Relaxed structures from a DFT study of these cases:
- an O vacancy with added F near the interface of amorphous HfO2 on amorphous InGaZnO4
- an O vacancy near the interface of amorphous HfO2 on amorphous InGaZnO4

They can include metastable forms and reference structures, such as a clean host or a free molecule. Learned potentials proposed many of the starting structures, and made any amorphous part.

A periodic cell (Ga20Hf40In20O159Zn20, charge +1, net moment 1 μB), relaxed in r2SCAN:
259
Lattice="11 0 0 0 11 0 0 0 26.3517" pbc="T T T"
O 7.81 1.051 0.041
O 6.018 8.404 0.131
In 1.698 9.32 0.237
O 5.147 0.076 0.441
O 4.344 5.712 0.445
Ga 0.847 4.352 0.724
O 3.406 8.264 0.677
In 9.451 2.199 0.865
O 10.356 5.614 0.888
Zn 5.221 2.018 0.99
O 0.196 7.971 1.124
O 7.601 9.795 1.541
Zn 6.952 7.52 1.633
O 7.151 5.445 1.724
In 4.826 9.565 1.819
O 0.723 10.301 1.849
In 1.855 1.052 1.903
In 9.674 9.585 1.873
O 0.766 2.866 1.989
O 1.813 5.374 2.012
Zn 7.249 0.606 2.09
O 3.643 2.155 2.186
Ga 8.975 5.533 2.233
In 3.622 6.592 2.229
O 6.629 2.435 2.302
O 8.77 7.477 2.312
Ga 0.634 6.793 2.488
O 9.253 0.879 2.626
O 9.223 3.685 2.618
O 5.324 7.755 2.815
O 3.189 10.45 2.807
Zn 2.942 3.767 2.92
Zn 6.184 4.196 2.944
O 1.975 7.83 3.164
O 5.824 10.869 3.402
O 4.487 4.877 3.484
O 10.434 5.949 3.649
Ga 1.623 9.629 3.583
Zn 4.2 0.939 3.697
Zn 8.183 2.452 3.818
In 0.104 3.878 3.769
O 10.314 9.306 3.937
O 1.244 0.608 4.092
In 9.105 7.617 4.543
In 10.207 0.393 4.59
O 1.986 3.978 4.622
O 7.613 6.02 4.559
In 5.766 7.167 4.783
Ga 6.821 10.37 4.84
O 6.775 3.309 4.925
O 3.67 6.772 5.003
O 7.267 8.646 4.99
O 10.207 2.642 5.147
O 8.161 0.675 5.182
O 3.753 1.752 5.389
O 2.132 9.448 5.442
In 3.62 4.765 5.608
Zn 5.5 2.121 5.944
Ga 7.261 4.798 5.891
In 2.061 0.6 6.099
Ga 3 7.995 6.145
O 5.962 0.053 6.337
O 5.605 5.51 6.412
O 9.96 7.511 6.475
O 0.022 10.753 6.481
O 4.758 8.427 6.753
Zn 0.404 8.811 6.776
Ga 10.703 3.066 6.882
Ga 7.822 0.948 7.053
O 8.452 4.859 7.282
O 0.209 4.762 7.397
O 1.829 7.429 7.412
O 1.094 1.961 7.548
O 6.553 2.272 7.545
Ga 9.865 6.053 7.547
Ga 4.875 10.107 7.486
O 9.297 2.105 7.668
O 3.239 4.408 7.728
Zn 5.588 6.957 7.772
O 3.168 10.75 7.795
O 8.556 10.491 7.905
Zn 1.772 5.711 8.292
In 10.445 0.382 8.418
Zn 2.313 2.785 8.732
O 7.23 7.339 8.686
In 7.906 3.408 8.837
O 0.667 9.522 8.82
Ga 4.581 4.43 9.127
O 5.76 10.369 9.065
Zn 5.667 1.379 9.25
O 4.569 6.332 9.335
O 10.36 6.624 9.328
In 7.667 9.269 9.267
Ga 2.415 10.004 9.347
O 4.14 2.595 9.454
O 6.334 4.494 9.688
O 7.536 1.583 9.835
O 9.493 3.909 10.044
Ga 10.985 8.27 10.02
O 3.742 8.853 9.977
O 2.191 5.791 10.273
O 10.35 0.815 10.403
In 6.497 6.547 10.513
O 1.656 3.034 10.64
Ga 3.354 7.162 10.647
O 9.347 8.896 10.555
O 2.249 0.249 10.652
Ga 9.745 5.582 10.757
Ga 5.044 9.826 11.016
O 6.654 8.803 11.122
In 10.666 2.695 11.213
O 1.381 8.276 11.22
O 5.24 0.698 11.307
In 3.436 1.852 11.452
O 8.156 5.903 11.628
Zn 0.613 10.974 11.644
In 7.311 1.086 11.716
Ga 1.944 4.613 11.723
O 3.778 3.987 11.899
O 0.014 4.961 11.928
O 4.801 6.719 11.972
In 8.784 8.763 12.545
O 4.403 9.415 12.709
Zn 7.86 4.424 12.913
Ga 4.86 5.065 12.863
O 10.748 9.785 12.921
O 10.93 1.591 12.977
Ga 0.941 8.229 13.047
O 7.299 2.574 13.136
O 7.975 10.879 13.225
O 2.796 1.094 13.321
O 2.027 6.534 13.341
O 10.379 7.235 13.344
Zn 5.664 8.181 13.415
O 1.5 3.901 13.517
O 7.488 7.862 13.792
Zn 9.918 0.208 13.955
Zn 3.425 10.342 14.003
O 9.346 4.539 14.134
Hf 0.148 5.487 14.055
Hf 1.426 2.112 14.357
O 1.949 8.755 14.588
O 4.409 5.352 14.662
Hf 7.175 1.298 14.848
Hf 3.032 6.949 15.113
O 5.286 2.299 15.172
O 4.768 8.085 15.225
Zn 8.359 7.145 15.31
O 0.709 0.283 15.524
O 8.944 0.687 15.576
Hf 5.851 4.214 15.652
O 10.978 2.9 15.762
O 7.617 3.052 15.775
O 1.553 5.608 15.804
O 6.006 10.918 15.791
O 2.722 2.513 15.911
O 10.033 6.181 15.948
O 3.387 10.565 15.94
O 7.219 5.662 16.015
Hf 9.152 4.316 16.246
Hf 1.491 9.659 16.521
Hf 4.34 1.228 16.598
O 7.669 8.466 16.67
Hf 5.768 9.078 16.686
Hf 10.39 1.227 16.86
O 2.469 7.782 17.021
O 10.847 8.367 17.099
Hf 1.742 3.458 17.419
O 5.263 4.333 17.459
Hf 0.597 6.5 17.454
O 10.844 4.381 17.609
O 5.184 7.453 17.9
O 8.276 4.648 18.043
O 10.318 10.617 18.019
O 5.704 1.503 18.058
Hf 9.054 8.884 18.169
O 2.244 10.304 18.228
O 0.905 1.889 18.33
O 9.244 2.104 18.294
O 3.323 2.356 18.344
Hf 6.678 6.055 18.253
O 2.087 5.227 18.528
O 5.013 9.949 18.458
O 7.866 10.442 18.718
Hf 3.519 8.497 18.984
O 8.062 7.264 19.078
Hf 5.092 3.202 19.228
Hf 9.764 3.916 19.325
O 10.542 6.121 19.298
O 1.589 7.796 19.589
Hf 9.46 0.565 19.716
Hf 2.433 0.828 19.664
Hf 6.192 0.255 19.786
O 5.77 5.242 19.796
O 9.913 8.795 20.038
O 6.745 2.477 20.171
O 4.431 1.267 20.374
Hf 1.355 5.799 20.376
O 0.37 0.219 20.561
O 8.559 4.874 20.579
O 4.181 7.59 20.627
O 2.886 9.935 20.556
O 0.447 4.024 20.651
O 9.565 2.344 20.801
O 4.031 3.832 20.836
Hf 9.214 6.804 20.894
O 7.983 0.267 21.049
Hf 0.722 9.141 21.018
O 2.163 1.98 21.357
O 5.885 9.912 21.417
Hf 4.616 5.712 21.648
Hf 7.479 3.53 21.724
O 0.136 7.035 21.728
O 7.793 7.847 21.834
Hf 0.298 2.281 21.895
O 2.495 5.957 22.002
Hf 4.033 2.328 22.336
O 6.468 5.184 22.331
Hf 4.097 9.216 22.252
Hf 7.812 9.79 22.431
O 2.007 8.711 22.572
O 9.993 9.559 22.559
O 3.944 0.206 22.826
O 6.075 2.421 22.851
O 8.946 5.731 22.887
O 5.018 7.387 23.074
O 4.09 4.297 23.238
O 8.615 2.949 23.293
O 0.525 0.841 23.437
O 0.342 3.435 23.514
Hf 1.477 6.986 23.476
Hf 7.217 6.72 23.56
O 8.457 0.105 24.032
O 7.193 8.752 24.132
O 3.181 2.1 24.275
Hf 9.623 4.46 24.375
Hf 10.337 10.425 24.377
O 6.062 0.299 24.531
O 3.898 9.259 24.501
Hf 7.205 2.023 24.594
O 0.053 6.039 24.615
O 2.904 6.361 24.713
Hf 4.064 0.235 24.861
O 5.853 5.855 24.894
O 0.569 8.638 24.881
Hf 1.139 2.069 25.004
Hf 3.963 4.363 25.204
O 8.444 6.321 25.295
Hf 4.542 7.429 25.332
O 5.513 3.037 25.692
O 8.191 3.602 25.666
Hf 7.219 10.04 25.799
O 10.73 0.819 25.911
O 10.705 3.363 25.924
Hf 10.111 7.287 25.889
O 9.254 9.252 25.909
O 2.22 3.693 26.002
O 2.325 0.393 26.103
Zn 6.848 4.894 26.262

A periodic cell (Ga20Hf40In20O159Zn20, charge +2), relaxed in r2SCAN:
259
Lattice="11 0 0 0 11 0 0 0 26.3517" pbc="T T T"
O 7.815 1.043 0.042
O 6.011 8.382 0.127
In 1.7 9.295 0.232
O 5.158 0.056 0.436
O 4.333 5.673 0.445
Ga 0.824 4.321 0.717
O 3.408 8.242 0.673
O 10.329 5.569 0.847
In 9.476 2.153 0.874
Zn 5.228 1.991 0.996
O 0.202 7.93 1.123
O 7.597 9.776 1.535
Zn 6.951 7.476 1.6
O 7.146 5.407 1.705
In 4.846 9.545 1.82
O 0.737 10.27 1.85
In 1.867 1.033 1.892
In 9.675 9.552 1.863
O 0.738 2.829 1.973
O 1.802 5.343 2.008
Zn 7.258 0.58 2.107
O 3.645 2.149 2.19
Ga 8.972 5.495 2.212
In 3.618 6.576 2.212
O 6.612 2.401 2.344
O 8.763 7.44 2.289
Ga 0.648 6.776 2.5
O 9.262 0.836 2.617
O 9.216 3.651 2.615
O 5.333 7.722 2.789
O 3.212 10.444 2.795
Zn 2.958 3.762 2.925
Zn 6.185 4.173 2.946
O 1.995 7.805 3.172
O 5.834 10.836 3.426
O 4.502 4.878 3.501
O 10.435 5.919 3.628
Ga 1.659 9.614 3.566
Zn 4.228 0.937 3.7
Zn 8.181 2.437 3.84
In 0.111 3.851 3.761
O 10.311 9.271 3.922
O 1.258 0.596 4.077
O 7.632 5.964 4.544
In 9.108 7.586 4.521
In 10.221 0.362 4.56
O 1.996 3.974 4.622
In 5.797 7.113 4.735
Ga 6.822 10.337 4.869
O 6.79 3.256 4.998
O 3.72 6.795 5.023
O 7.268 8.607 4.997
O 10.195 2.627 5.143
O 8.178 0.647 5.177
O 3.784 1.728 5.409
O 2.172 9.453 5.426
In 3.621 4.786 5.612
Ga 7.281 4.773 5.908
Zn 5.511 2.097 6.03
In 2.088 0.572 6.08
Ga 3.058 8.027 6.162
O 6.006 0.044 6.386
O 5.629 5.495 6.42
O 9.972 7.484 6.445
O 0.027 10.718 6.443
Zn 0.427 8.777 6.722
O 4.774 8.468 6.827
Ga 10.71 3.053 6.87
Ga 7.86 0.96 7.03
O 8.454 4.858 7.317
O 0.23 4.74 7.393
O 1.841 7.412 7.355
O 1.106 1.934 7.496
Ga 9.89 6.033 7.52
Ga 4.909 10.143 7.561
O 9.314 2.115 7.709
O 6.591 2.223 7.652
O 3.255 4.438 7.735
Zn 5.657 6.973 7.726
O 3.193 10.756 7.826
O 8.557 10.54 7.948
Zn 1.788 5.739 8.286
In 10.503 0.352 8.374
Zn 2.353 2.792 8.617
O 7.263 7.395 8.674
O 0.731 9.483 8.75
In 7.929 3.404 8.889
Ga 4.613 4.42 9.143
O 5.777 10.427 9.172
O 4.623 6.334 9.296
O 10.429 6.608 9.29
In 7.681 9.324 9.309
Zn 5.758 1.408 9.379
O 4.153 2.59 9.399
Ga 2.445 9.983 9.366
O 6.362 4.526 9.752
Ga 0.021 8.266 9.943
O 9.473 3.959 10.124
O 3.777 8.881 10.088
O 10.354 0.755 10.343
O 7.463 1.877 10.275
O 2.186 5.96 10.276
O 1.576 3.058 10.509
In 6.554 6.566 10.472
O 9.392 8.906 10.462
O 2.14 0.229 10.632
Ga 3.538 7.138 10.631
Ga 9.828 5.618 10.753
Ga 5.135 9.907 11.095
In 10.604 2.609 11.171
O 6.694 8.789 11.16
O 1.221 8.54 11.303
O 5.125 0.829 11.399
In 3.253 1.833 11.361
Ga 1.925 4.61 11.575
Zn 0.48 10.766 11.587
O 3.737 4 11.716
O 8.311 6.247 11.651
O 0.112 5.045 11.892
O 4.924 6.642 11.984
In 6.672 2.115 12.099
In 8.856 8.426 12.388
Ga 4.743 4.981 12.837
O 4.496 9.432 12.763
O 10.878 1.576 12.96
O 10.485 9.789 12.994
O 6.352 3.988 13.082
Ga 0.885 8.278 13.109
O 2.77 1.071 13.286
Zn 7.994 5.164 13.289
O 7.647 0.897 13.424
O 1.575 3.84 13.434
O 2.077 6.566 13.356
O 10.406 7.177 13.355
Zn 5.741 8.209 13.485
Zn 9.618 0.326 13.782
O 7.585 8.113 13.908
O 9.582 4.361 13.998
Hf 0.311 5.433 14.011
Zn 3.426 10.352 13.98
Hf 1.396 2.058 14.314
O 4.434 5.297 14.635
O 1.935 8.755 14.595
Hf 3.07 6.91 15.123
O 5.338 2.199 15.221
Hf 7.193 1.081 15.336
O 7.466 5.495 15.25
Zn 8.528 7.223 15.338
O 4.81 8 15.262
Hf 5.965 4.142 15.52
O 0.771 0.292 15.557
O 9.018 0.359 15.68
O 10.969 2.856 15.744
O 7.719 2.966 15.742
O 1.649 5.517 15.819
O 10.152 6.148 15.842
O 2.71 2.5 15.874
O 3.345 10.552 15.904
O 5.907 10.734 15.964
Hf 9.26 4.262 16.092
Hf 1.504 9.648 16.514
Hf 4.248 1.199 16.617
O 7.664 8.248 16.78
Hf 5.781 8.902 16.798
Hf 10.451 1.169 16.861
O 2.457 7.76 17.016
O 10.819 8.351 17.101
Hf 1.754 3.474 17.382
O 5.526 4.357 17.411
Hf 0.607 6.485 17.428
O 10.863 4.384 17.565
O 8.291 4.833 17.788
O 5.704 1.46 18.021
O 5.146 7.333 17.968
O 10.345 10.617 18.098
O 9.24 2.147 18.224
Hf 9.077 8.882 18.22
O 2.289 10.325 18.211
O 0.93 1.885 18.307
O 3.342 2.379 18.307
Hf 6.683 6.033 18.437
O 2.081 5.225 18.534
O 5.031 9.844 18.549
O 7.859 10.46 18.673
Hf 3.464 8.479 19.038
Hf 5.109 3.191 19.197
Hf 9.711 3.969 19.238
O 8.006 7.338 19.196
O 10.505 6.128 19.252
O 1.548 7.795 19.602
Hf 9.409 0.631 19.7
Hf 2.405 0.834 19.67
Hf 6.162 0.199 19.791
O 5.678 5.238 19.86
O 9.909 8.761 20.063
O 6.74 2.491 20.156
O 4.413 1.233 20.34
O 8.384 4.917 20.377
Hf 1.317 5.8 20.369
O 0.302 0.266 20.581
O 0.36 4.038 20.597
O 2.816 9.941 20.575
O 4.134 7.59 20.673
O 9.49 2.418 20.766
O 4.036 3.778 20.827
Hf 9.194 6.777 20.889
O 7.968 0.235 21.037
Hf 0.673 9.163 21.068
O 2.134 1.997 21.354
O 5.879 9.882 21.441
Hf 7.52 3.539 21.732
Hf 4.571 5.671 21.685
O 0.11 7.009 21.733
Hf 0.256 2.285 21.873
O 7.832 7.822 21.891
O 2.455 5.903 21.996
Hf 4.037 2.307 22.328
O 6.437 5.16 22.337
Hf 4.073 9.192 22.274
Hf 7.795 9.772 22.448
O 1.992 8.681 22.583
O 10.015 9.545 22.558
O 3.934 0.194 22.821
O 6.093 2.422 22.831
O 8.896 5.547 22.775
O 5.003 7.36 23.088
O 4.069 4.267 23.236
O 8.647 2.864 23.285
O 0.499 0.833 23.42
O 0.356 3.425 23.494
Hf 1.463 6.949 23.473
Hf 7.197 6.678 23.557
O 8.455 0.067 24.037
O 7.16 8.731 24.136
O 3.188 2.086 24.279
Hf 9.611 4.426 24.364
Hf 10.34 10.401 24.386
O 6.061 0.287 24.522
O 3.893 9.242 24.496
Hf 7.22 1.996 24.579
O 0.031 6.012 24.584
O 2.895 6.332 24.711
Hf 4.066 0.221 24.862
O 5.845 5.835 24.904
O 0.564 8.607 24.885
Hf 1.135 2.044 24.982
Hf 3.936 4.334 25.207
O 8.468 6.305 25.2
Hf 4.537 7.406 25.329
O 8.164 3.599 25.627
O 5.504 3.03 25.709
Hf 7.211 10.021 25.799
O 10.748 0.775 25.911
O 10.688 3.316 25.903
Hf 10.111 7.26 25.879
O 9.248 9.22 25.91
O 2.197 3.669 25.998
O 2.332 0.371 26.098
Zn 6.773 4.804 26.271

A periodic cell (Ga20Hf40In20O159Zn20), relaxed in r2SCAN:
259
Lattice="11 0 0 0 11 0 0 0 26.3517" pbc="T T T"
O 7.802 1.053 0.039
O 6.014 8.402 0.132
In 1.694 9.321 0.235
O 5.143 0.075 0.438
O 4.337 5.716 0.444
Ga 0.846 4.352 0.724
O 3.403 8.266 0.678
In 9.445 2.202 0.864
O 10.353 5.616 0.895
Zn 5.222 2.018 0.988
O 0.192 7.975 1.122
O 7.599 9.798 1.539
Zn 6.955 7.528 1.64
O 7.152 5.451 1.73
In 4.826 9.567 1.819
In 1.855 1.055 1.907
In 9.674 9.592 1.876
O 0.725 10.303 1.85
O 0.764 2.868 1.989
O 1.813 5.376 2.01
Zn 7.25 0.61 2.091
O 3.644 2.157 2.185
Ga 8.974 5.539 2.247
In 3.623 6.593 2.235
O 6.63 2.441 2.298
O 8.774 7.485 2.315
Ga 0.635 6.796 2.485
O 9.256 0.879 2.623
O 9.223 3.689 2.625
O 5.325 7.76 2.819
O 3.192 10.454 2.808
Zn 2.954 3.769 2.927
Zn 6.188 4.199 2.955
O 1.973 7.836 3.16
O 5.827 10.874 3.4
O 4.488 4.887 3.484
Ga 1.628 9.634 3.591
Zn 4.203 0.941 3.701
O 10.438 5.954 3.651
Zn 8.187 2.453 3.828
In 0.109 3.883 3.772
O 10.316 9.317 3.938
O 1.252 0.613 4.095
In 10.215 0.402 4.602
O 1.993 3.987 4.618
O 7.623 6.03 4.557
In 9.112 7.628 4.552
In 5.768 7.176 4.791
Ga 6.827 10.384 4.842
O 6.777 3.324 4.92
O 3.666 6.782 5.003
O 7.272 8.658 4.982
O 8.167 0.69 5.181
O 10.225 2.644 5.153
O 3.759 1.761 5.387
O 2.139 9.456 5.444
In 3.611 4.781 5.628
Ga 7.272 4.808 5.895
Zn 5.501 2.133 5.96
In 2.07 0.612 6.114
Ga 3.007 8.005 6.156
O 5.966 0.067 6.333
O 5.614 5.528 6.398
O 9.973 7.526 6.475
O 0.035 10.77 6.49
O 4.772 8.438 6.741
Zn 0.416 8.826 6.798
Ga 10.721 3.078 6.892
Ga 7.832 0.963 7.064
O 8.475 4.863 7.272
O 0.234 4.779 7.369
O 1.836 7.436 7.418
O 6.568 2.288 7.543
Ga 9.887 6.061 7.545
Ga 4.889 10.117 7.49
O 1.115 1.979 7.567
O 9.312 2.114 7.663
O 3.243 4.418 7.734
Zn 5.602 6.968 7.774
O 3.181 10.753 7.794
O 8.575 10.499 7.895
Zn 1.775 5.725 8.334
In 10.456 0.401 8.439
O 7.25 7.344 8.664
Zn 2.307 2.794 8.798
O 0.691 9.549 8.826
In 7.928 3.416 8.852
Ga 4.586 4.45 9.134
O 5.783 10.385 9.056
Zn 5.68 1.396 9.283
O 4.586 6.349 9.324
O 10.423 6.627 9.311
In 7.684 9.268 9.253
Ga 2.442 10.02 9.366
O 4.157 2.617 9.472
O 6.351 4.511 9.663
O 7.555 1.583 9.827
O 9.553 3.928 9.997
Ga 0.011 8.281 10.016
O 3.767 8.861 9.977
O 2.245 5.771 10.293
O 10.373 0.866 10.414
In 6.519 6.552 10.513
O 9.372 8.91 10.531
O 2.285 0.282 10.654
O 1.693 3.056 10.699
Ga 9.766 5.591 10.746
Ga 3.389 7.164 10.677
Ga 5.063 9.834 11.025
O 6.671 8.81 11.099
O 1.415 8.255 11.204
O 5.277 0.702 11.315
In 10.69 2.747 11.253
In 3.482 1.889 11.497
Zn 0.644 0.007 11.646
O 8.214 6.002 11.593
In 7.399 1.005 11.699
Ga 2.02 4.652 11.807
O 0.026 4.96 11.929
O 3.827 3.998 11.991
O 4.82 6.702 11.968
In 8.771 8.693 12.516
O 4.414 9.405 12.706
Ga 5.114 4.997 12.865
O 10.796 9.775 12.883
O 10.929 1.578 12.986
Zn 7.618 4.538 13.03
Ga 0.951 8.223 13.029
O 7.444 2.44 13.142
O 8.028 10.739 13.176
O 2.801 1.082 13.338
O 2.009 6.499 13.312
O 10.381 7.244 13.349
Zn 5.637 8.111 13.398
O 1.466 3.888 13.547
O 7.466 7.816 13.785
Zn 9.889 0.168 13.9
Hf 0.093 5.473 14.041
Zn 3.429 10.318 13.999
O 9.264 4.58 14.127
Hf 1.415 2.093 14.36
O 1.96 8.736 14.571
O 4.364 5.352 14.674
Hf 7.18 1.326 14.837
Hf 3.027 6.891 15.083
O 5.281 2.309 15.16
O 4.749 8.075 15.22
Zn 8.326 7.133 15.309
O 0.716 0.272 15.542
O 8.945 0.672 15.548
Hf 5.809 4.244 15.625
O 10.953 2.89 15.762
O 7.594 3.06 15.784
O 1.513 5.606 15.791
O 5.988 10.916 15.774
O 2.711 2.5 15.918
O 3.393 10.549 15.944
O 9.999 6.182 15.964
O 7.181 5.676 16.069
Hf 9.127 4.312 16.245
Hf 1.508 9.633 16.498
Hf 4.346 1.226 16.577
O 7.652 8.477 16.665
Hf 5.744 9.081 16.659
Hf 10.372 1.205 16.84
O 2.462 7.756 17.02
O 10.843 8.367 17.097
Hf 1.724 3.442 17.416
Hf 0.585 6.495 17.439
O 5.24 4.327 17.461
O 10.831 4.372 17.609
O 5.171 7.455 17.905
O 10.288 10.61 18.024
O 5.693 1.496 18.054
O 8.265 4.634 18.056
Hf 6.659 6.049 18.24
Hf 9.039 8.877 18.157
O 2.228 10.279 18.226
O 0.894 1.874 18.331
O 9.238 2.094 18.29
O 3.309 2.346 18.348
O 2.075 5.213 18.525
O 4.998 9.945 18.456
O 7.85 10.432 18.724
Hf 3.513 8.484 18.968
O 8.055 7.254 19.069
Hf 5.078 3.2 19.215
Hf 9.753 3.907 19.319
O 10.534 6.111 19.299
Hf 2.42 0.816 19.648
O 1.582 7.786 19.593
Hf 9.443 0.561 19.707
Hf 6.175 0.246 19.776
O 5.758 5.234 19.799
O 9.905 8.782 20.035
O 6.732 2.472 20.164
O 4.419 1.258 20.373
Hf 1.344 5.787 20.366
O 0.353 0.211 20.561
O 8.558 4.868 20.59
O 4.171 7.585 20.626
O 2.871 9.927 20.556
O 0.44 4.011 20.653
O 9.55 2.338 20.802
O 4.016 3.826 20.832
Hf 9.205 6.804 20.882
Hf 0.718 9.131 21.005
O 7.968 0.264 21.051
O 2.152 1.965 21.35
O 5.873 9.903 21.416
Hf 4.608 5.705 21.637
Hf 7.466 3.523 21.713
O 0.126 7.029 21.727
O 7.782 7.843 21.831
Hf 0.288 2.269 21.884
O 2.485 5.949 21.998
Hf 4.087 9.207 22.243
Hf 4.02 2.32 22.325
O 6.46 5.18 22.33
Hf 7.801 9.787 22.427
O 1.995 8.706 22.571
O 9.976 9.552 22.562
O 3.935 0.199 22.823
O 6.062 2.414 22.847
O 8.938 5.735 22.897
O 5.01 7.383 23.073
O 4.082 4.291 23.235
O 8.598 2.949 23.29
O 0.517 0.834 23.436
O 0.326 3.425 23.51
Hf 1.468 6.979 23.466
Hf 7.207 6.719 23.555
O 8.447 0.102 24.033
O 7.183 8.749 24.132
O 3.165 2.092 24.266
Hf 9.616 4.455 24.368
Hf 10.329 10.42 24.373
O 6.054 0.295 24.528
O 3.888 9.256 24.502
Hf 7.192 2.024 24.59
O 0.045 6.036 24.616
O 2.898 6.362 24.71
Hf 4.056 0.234 24.856
O 5.844 5.85 24.894
O 0.561 8.637 24.881
Hf 1.13 2.067 25
Hf 3.963 4.363 25.2
O 8.432 6.324 25.304
Hf 4.534 7.428 25.331
O 5.502 3.027 25.683
O 8.183 3.603 25.664
Hf 7.213 10.04 25.796
O 10.722 0.819 25.909
O 10.699 3.366 25.925
Hf 10.105 7.285 25.89
O 9.248 9.25 25.909
O 2.216 3.692 25.996
O 2.32 0.394 26.103
Zn 6.866 4.919 26.261
